Relaxed structures from a DFT study of Zn(C2H5)F adsorbed on W(110)

They can include metastable forms and reference structures, such as a clean host or a free molecule. Learned potentials proposed many of the starting structures, and made any amorphous part.

A slab (C2FH5W64Zn), relaxed in rev-vdW-DF2 with the first 32 atoms held:
73
Lattice="10.9878 0 0 -3.6626 10.3594 0 0 0 25" pbc="T T F"
W 0 0 6
W 2.747 0 6
W 5.494 0 6
W 8.241 0 6
W -0.916 2.59 6
W 1.831 2.59 6
W 4.578 2.59 6
W 7.325 2.59 6
W -1.831 5.18 6
W 0.916 5.18 6
W 3.663 5.18 6
W 6.41 5.18 6
W -2.747 7.769 6
W 0 7.769 6
W 2.747 7.769 6
W 5.494 7.769 6
W 0.916 1.295 8.243
W 3.663 1.295 8.243
W 6.41 1.295 8.243
W 9.156 1.295 8.243
W 0 3.885 8.243
W 2.747 3.885 8.243
W 5.494 3.885 8.243
W 8.241 3.885 8.243
W -0.916 6.475 8.243
W 1.831 6.475 8.243
W 4.578 6.475 8.243
W 7.325 6.475 8.243
W -1.831 9.064 8.243
W 0.916 9.064 8.243
W 3.663 9.064 8.243
W 6.41 9.064 8.243
W 0.005 0 10.486
W 5.493 0 10.49
W 8.245 -0.001 10.487
W -0.912 2.587 10.492
W 1.832 2.588 10.487
W 4.579 2.594 10.486
W 7.325 2.588 10.49
W 0.916 5.177 10.49
W 3.661 5.184 10.485
W 6.407 5.179 10.489
W 9.154 5.17 10.476
W -0.002 7.772 10.486
W 2.725 7.784 10.503
W 5.491 7.77 10.484
W 8.234 7.767 10.481
W -0.893 10.347 10.496
W 3.668 1.31 12.637
W 6.426 1.315 12.636
W 1.826 6.456 12.643
W 3.689 9.079 12.638
W 0.922 1.28 12.659
W 9.166 1.299 12.659
W 0.003 3.88 12.663
W 2.749 3.884 12.652
W 5.492 3.893 12.654
W 8.25 3.89 12.653
W -0.921 6.448 12.65
W 4.576 6.478 12.655
W 7.318 6.484 12.655
W -1.836 9.04 12.657
W 6.416 9.066 12.654
W 0.927 9.085 12.867
F 1.138 9.098 14.81
Zn -0.913 7.812 14.986
H 0.637 5.563 16.479
H 1.487 7.092 16.78
C -0.694 7.26 16.867
C 0.611 6.492 17.07
H -1.575 6.66 17.141
H -0.717 8.19 17.458
H 0.745 6.208 18.128

A slab (C2FH5W64Zn), relaxed in rev-vdW-DF2 with the first 32 atoms held:
73
Lattice="10.9878 0 0 -3.6626 10.3594 0 0 0 25" pbc="T T F"
W 0 0 6
W 2.747 0 6
W 5.494 0 6
W 8.241 0 6
W -0.916 2.59 6
W 1.831 2.59 6
W 4.578 2.59 6
W 7.325 2.59 6
W -1.831 5.18 6
W 0.916 5.18 6
W 3.663 5.18 6
W 6.41 5.18 6
W -2.747 7.769 6
W 0 7.769 6
W 2.747 7.769 6
W 5.494 7.769 6
W 0.916 1.295 8.243
W 3.663 1.295 8.243
W 6.41 1.295 8.243
W 9.156 1.295 8.243
W 0 3.885 8.243
W 2.747 3.885 8.243
W 5.494 3.885 8.243
W 8.241 3.885 8.243
W -0.916 6.475 8.243
W 1.831 6.475 8.243
W 4.578 6.475 8.243
W 7.325 6.475 8.243
W -1.831 9.064 8.243
W 0.916 9.064 8.243
W 3.663 9.064 8.243
W 6.41 9.064 8.243
W 2.746 0 10.491
W 5.498 -0.001 10.488
W 8.245 0 10.485
W -0.915 2.588 10.487
W 1.832 2.594 10.486
W 4.578 2.588 10.491
W 7.328 2.587 10.492
W -1.831 5.177 10.49
W 0.914 5.184 10.485
W 3.66 5.179 10.489
W 6.407 5.17 10.475
W -2.748 7.772 10.486
W -0.02 7.784 10.503
W 2.744 7.77 10.485
W 5.488 7.767 10.48
W -3.641 10.347 10.496
W 0.922 1.311 12.638
W 3.679 1.314 12.637
W -0.922 6.455 12.645
W 0.942 9.078 12.639
W 6.42 1.3 12.659
W 9.163 1.282 12.658
W 0.003 3.884 12.652
W 2.746 3.893 12.655
W 5.503 3.893 12.654
W 8.244 3.88 12.663
W 7.322 6.446 12.651
W 1.828 6.478 12.656
W 4.571 6.484 12.655
W 6.405 9.044 12.651
W 3.669 9.066 12.654
W -1.822 9.085 12.861
F -1.617 9.095 14.825
Zn 7.426 7.86 14.965
H 5.773 5.652 16.436
H 4.907 7.182 16.661
C 7.082 7.359 16.842
C 5.772 6.594 17.006
H 7.952 6.767 17.168
H 7.087 8.303 17.409
H 5.588 6.335 18.062

A slab (C2FH5W64Zn), relaxed in rev-vdW-DF2 with the first 32 atoms held:
73
Lattice="10.9878 0 0 -3.6626 10.3594 0 0 0 25" pbc="T T F"
W 0 0 6
W 2.747 0 6
W 5.494 0 6
W 8.241 0 6
W -0.916 2.59 6
W 1.831 2.59 6
W 4.578 2.59 6
W 7.325 2.59 6
W -1.831 5.18 6
W 0.916 5.18 6
W 3.663 5.18 6
W 6.41 5.18 6
W -2.747 7.769 6
W 0 7.769 6
W 2.747 7.769 6
W 5.494 7.769 6
W 0.916 1.295 8.243
W 3.663 1.295 8.243
W 6.41 1.295 8.243
W 9.156 1.295 8.243
W 0 3.885 8.243
W 2.747 3.885 8.243
W 5.494 3.885 8.243
W 8.241 3.885 8.243
W -0.916 6.475 8.243
W 1.831 6.475 8.243
W 4.578 6.475 8.243
W 7.325 6.475 8.243
W -1.831 9.064 8.243
W 0.916 9.064 8.243
W 3.663 9.064 8.243
W 6.41 9.064 8.243
W 2.744 0 10.486
W 5.496 0.001 10.49
W 8.243 0 10.487
W -0.914 2.586 10.485
W 1.832 2.597 10.48
W 4.587 2.596 10.475
W 7.329 2.588 10.492
W -1.829 5.176 10.488
W 0.914 5.182 10.485
W 3.662 5.182 10.489
W 6.411 5.18 10.491
W -2.747 7.77 10.491
W -0.02 7.784 10.503
W 2.742 7.77 10.485
W 5.49 7.768 10.486
W -3.644 10.343 10.497
W -0.919 6.445 12.639
W 7.312 6.452 12.637
W 0.932 9.077 12.645
W 6.397 9.053 12.638
W 0.934 1.306 12.651
W 3.689 1.308 12.65
W 6.415 1.294 12.663
W 9.171 1.293 12.658
W 0.001 3.878 12.654
W 2.736 3.888 12.654
W 5.489 3.874 12.654
W 8.24 3.873 12.659
W 1.827 6.477 12.656
W 4.57 6.473 12.655
W 3.664 9.062 12.652
W -1.848 9.048 12.861
F -1.791 8.853 14.825
Zn 2.4 0.733 14.966
H 4.179 2.855 16.437
H 2.492 3.368 16.618
C 2.793 1.209 16.839
C 3.248 2.657 16.99
H 3.557 0.496 17.185
H 1.866 1.006 17.398
H 3.437 2.911 18.047

A slab (C2FH5W64Zn), relaxed in rev-vdW-DF2 with the first 32 atoms held:
73
Lattice="10.9878 0 0 -3.6626 10.3594 0 0 0 25" pbc="T T F"
W 0 0 6
W 2.747 0 6
W 5.494 0 6
W 8.241 0 6
W -0.916 2.59 6
W 1.831 2.59 6
W 4.578 2.59 6
W 7.325 2.59 6
W -1.831 5.18 6
W 0.916 5.18 6
W 3.663 5.18 6
W 6.41 5.18 6
W -2.747 7.769 6
W 0 7.769 6
W 2.747 7.769 6
W 5.494 7.769 6
W 0.916 1.295 8.243
W 3.663 1.295 8.243
W 6.41 1.295 8.243
W 9.156 1.295 8.243
W 0 3.885 8.243
W 2.747 3.885 8.243
W 5.494 3.885 8.243
W 8.241 3.885 8.243
W -0.916 6.475 8.243
W 1.831 6.475 8.243
W 4.578 6.475 8.243
W 7.325 6.475 8.243
W -1.831 9.064 8.243
W 0.916 9.064 8.243
W 3.663 9.064 8.243
W 6.41 9.064 8.243
W 2.744 0 10.486
W 5.496 0.001 10.49
W 8.242 0 10.487
W -0.914 2.586 10.485
W 1.832 2.597 10.48
W 4.587 2.596 10.475
W 7.329 2.588 10.492
W -1.829 5.176 10.488
W 0.914 5.183 10.485
W 3.662 5.182 10.489
W 6.411 5.181 10.491
W -2.747 7.771 10.491
W -0.02 7.784 10.503
W 2.742 7.77 10.485
W 5.49 7.768 10.486
W -3.644 10.343 10.496
W 0.933 1.307 12.65
W -0.919 6.445 12.639
W 7.313 6.453 12.637
W 0.932 9.077 12.645
W 6.397 9.053 12.638
W 3.688 1.308 12.651
W 6.415 1.294 12.663
W 9.171 1.294 12.658
W 0.001 3.878 12.654
W 2.736 3.889 12.655
W 5.489 3.874 12.654
W 8.24 3.873 12.659
W 1.827 6.477 12.656
W 4.57 6.473 12.655
W 3.664 9.062 12.652
W -1.848 9.049 12.862
F -1.787 8.854 14.825
Zn 2.385 0.744 14.965
H 3.949 3.018 16.433
H 2.223 3.362 16.638
C 2.735 1.242 16.841
C 3.049 2.727 16.996
H 3.566 0.605 17.181
H 1.834 0.947 17.401
H 3.226 2.992 18.053

A slab (C2FH5W64Zn), relaxed in rev-vdW-DF2 with the first 32 atoms held:
73
Lattice="10.9878 0 0 -3.6626 10.3594 0 0 0 25" pbc="T T F"
W 0 0 6
W 2.747 0 6
W 5.494 0 6
W 8.241 0 6
W -0.916 2.59 6
W 1.831 2.59 6
W 4.578 2.59 6
W 7.325 2.59 6
W -1.831 5.18 6
W 0.916 5.18 6
W 3.663 5.18 6
W 6.41 5.18 6
W -2.747 7.769 6
W 0 7.769 6
W 2.747 7.769 6
W 5.494 7.769 6
W 0.916 1.295 8.243
W 3.663 1.295 8.243
W 6.41 1.295 8.243
W 9.156 1.295 8.243
W 0 3.885 8.243
W 2.747 3.885 8.243
W 5.494 3.885 8.243
W 8.241 3.885 8.243
W -0.916 6.475 8.243
W 1.831 6.475 8.243
W 4.578 6.475 8.243
W 7.325 6.475 8.243
W -1.831 9.064 8.243
W 0.916 9.064 8.243
W 3.663 9.064 8.243
W 6.41 9.064 8.243
W 0.001 0 10.491
W 5.492 0.003 10.484
W 8.24 0.003 10.489
W 1.831 2.591 10.49
W 4.558 2.605 10.503
W 7.32 2.59 10.485
W 10.068 2.588 10.486
W -1.829 5.179 10.487
W 0.934 5.163 10.496
W 3.66 5.181 10.486
W 6.411 5.181 10.49
W -2.743 7.767 10.492
W 0.002 7.765 10.485
W 2.747 7.776 10.481
W 5.503 7.775 10.476
W -0.914 10.355 10.487
W 0.902 1.272 12.636
W 3.658 1.265 12.638
W -0.013 3.874 12.637
W 5.51 3.896 12.643
W 6.405 1.296 12.655
W 9.148 1.294 12.654
W 8.242 3.883 12.652
W -0.899 6.474 12.659
W 1.853 6.487 12.657
W 4.602 6.489 12.652
W 7.33 6.474 12.662
W -1.832 9.053 12.658
W 0.917 9.058 12.654
W 3.651 9.068 12.655
W 6.407 9.054 12.653
W 2.73 3.867 12.865
F 2.782 3.661 14.809
Zn 3.319 6.013 14.983
H 5.917 5.211 16.505
H 4.702 3.956 16.822
C 3.902 5.994 16.868
C 5.017 4.975 17.095
H 4.215 7.016 17.129
H 3.002 5.753 17.457
H 5.322 4.95 18.155
